Relaxed structures: P63/mmc Ti2AlN(0001) on Pm-3m CoGa(110)

6 cells of Ti2AlN(0001) on 4 of CoGa(110), with [11-20] along [001]; the film is strained by +3.8% and −4.7% in the plane and +0.4% along its normal. The learned potential PET-MAD placed the film on the substrate, for up to three pairs of terminations. DFT then relaxed up to 6 Å on each side of the interface, with the rest of the substrate held and the rest of the film rigid, and the same atoms of each slab alone.

The interface (12 Al, 24 Co, 24 Ga, 12 N and 24 Ti atoms), relaxed in r2SCAN+rVV10:
96
Lattice="2.8358 0 0 0 16.0416 0 0 0 38.4" pbc="T T F"
Ga 1.416 0.001 7.335
Ga 1.416 4.011 7.335
Ga 1.416 8.021 7.335
Ga 1.416 12.032 7.335
Co 2.835 2.005 7.621
Co 2.835 6.016 7.621
Co 2.835 10.026 7.621
Co 2.835 14.036 7.621
Ga 1.417 2.003 9.509
Co 2.835 4.008 9.544
Ga 1.417 6.014 9.509
Co 2.835 8.018 9.544
Ga 1.417 10.024 9.509
Co 2.835 12.028 9.544
Ga 1.417 14.035 9.509
Co 2.835 16.039 9.544
Ga 1.417 0 11.502
Co 0.001 2.005 11.524
Ga 1.417 4.01 11.502
Co 0.001 6.015 11.524
Ga 1.417 8.021 11.502
Co 0.001 10.025 11.524
Ga 1.417 12.031 11.502
Co 0.001 14.036 11.524
Ga 1.452 1.996 13.522
Co 0.002 3.986 13.532
Ga 1.382 5.995 13.492
Co 2.79 8.016 13.505
Ga 1.383 10.017 13.522
Co 2.834 12.007 13.532
Ga 1.454 14.016 13.492
Co 0.046 16.037 13.505
Co 2.746 5.986 15.448
Co 0.089 14.007 15.449
Co 0.093 1.969 15.536
Ga 1.293 7.994 15.516
Co 2.743 9.99 15.536
Ga 1.542 16.014 15.516
Ga 1.424 3.974 15.587
Ga 1.411 11.995 15.587
Ga 1.195 6.007 17.471
Ga 1.64 14.028 17.472
Ga 1.668 1.913 17.6
Co 2.543 7.93 17.573
Ga 1.167 9.934 17.599
Co 0.292 15.951 17.574
Co 0.02 3.999 17.662
Co 2.815 12.02 17.662
Ti 2.029 0.19 19.745
Ti 0.804 8.211 19.745
Ti 0.641 2.878 19.788
Ti 2.193 5.515 19.8
Ti 2.191 10.899 19.788
Ti 0.639 13.537 19.8
N 0.629 1.094 20.933
N 0.761 6.448 20.928
N 2.204 9.115 20.933
N 2.071 14.469 20.929
N 2.093 3.758 20.964
N 0.74 11.779 20.964
Ti 2.072 1.986 22.113
Ti 0.699 4.677 22.115
Ti 2.172 7.342 22.093
Ti 0.761 10.006 22.113
Ti 2.133 12.698 22.115
Ti 0.66 15.363 22.093
Al 2.124 0.272 24.347
Al 0.707 2.946 24.347
Al 2.124 5.619 24.347
Al 0.707 8.293 24.347
Al 2.124 10.967 24.347
Al 0.707 13.64 24.347
Ti 2.127 2.024 26.559
Ti 0.71 4.698 26.559
Ti 2.127 7.371 26.559
Ti 0.71 10.045 26.559
Ti 2.127 12.718 26.559
Ti 0.71 15.392 26.559
N 0.709 1.122 27.728
N 2.127 3.795 27.728
N 0.709 6.469 27.728
N 2.127 9.143 27.728
N 0.709 11.816 27.728
N 2.127 14.49 27.728
Ti 2.129 0.218 28.898
Ti 0.711 2.892 28.898
Ti 2.129 5.565 28.898
Ti 0.711 8.239 28.898
Ti 2.129 10.912 28.898
Ti 0.711 13.586 28.898
Al 2.135 1.949 31.133
Al 0.718 4.623 31.133
Al 2.135 7.296 31.133
Al 0.718 9.97 31.133
Al 2.135 12.643 31.133
Al 0.718 15.317 31.133

The strained slab of P63/mmc Ti2AlN(0001) alone (12 Al, 12 N and 24 Ti atoms), relaxed in r2SCAN+rVV10:
48
Lattice="2.8358 0 0 0 16.0416 0 0 0 25.6" pbc="T T F"
Ti 2.121 0.104 7.129
Ti 0.704 2.777 7.129
Ti 2.121 5.451 7.129
Ti 0.704 8.125 7.129
Ti 2.121 10.798 7.129
Ti 0.704 13.472 7.129
N 0.704 1.004 8.266
N 2.121 3.677 8.266
N 0.704 6.351 8.266
N 2.121 9.025 8.266
N 0.704 11.698 8.266
N 2.121 14.372 8.266
Ti 2.121 1.898 9.435
Ti 0.704 4.571 9.435
Ti 2.121 7.245 9.435
Ti 0.704 9.919 9.435
Ti 2.121 12.592 9.435
Ti 0.704 15.266 9.435
Al 2.12 0.168 11.678
Al 0.702 2.842 11.678
Al 2.12 5.515 11.678
Al 0.702 8.189 11.678
Al 2.12 10.863 11.678
Al 0.702 13.536 11.678
Ti 2.123 1.92 13.891
Ti 0.705 4.593 13.891
Ti 2.123 7.267 13.891
Ti 0.705 9.941 13.891
Ti 2.123 12.614 13.891
Ti 0.705 15.288 13.891
N 0.705 1.018 15.06
N 2.123 3.691 15.06
N 0.705 6.365 15.06
N 2.123 9.039 15.06
N 0.705 11.712 15.06
N 2.123 14.386 15.06
Ti 2.125 0.114 16.229
Ti 0.707 2.788 16.229
Ti 2.125 5.461 16.229
Ti 0.707 8.135 16.229
Ti 2.125 10.808 16.229
Ti 0.707 13.482 16.229
Al 2.131 1.845 18.465
Al 0.713 4.519 18.465
Al 2.131 7.192 18.465
Al 0.713 9.866 18.465
Al 2.131 12.539 18.465
Al 0.713 15.213 18.465
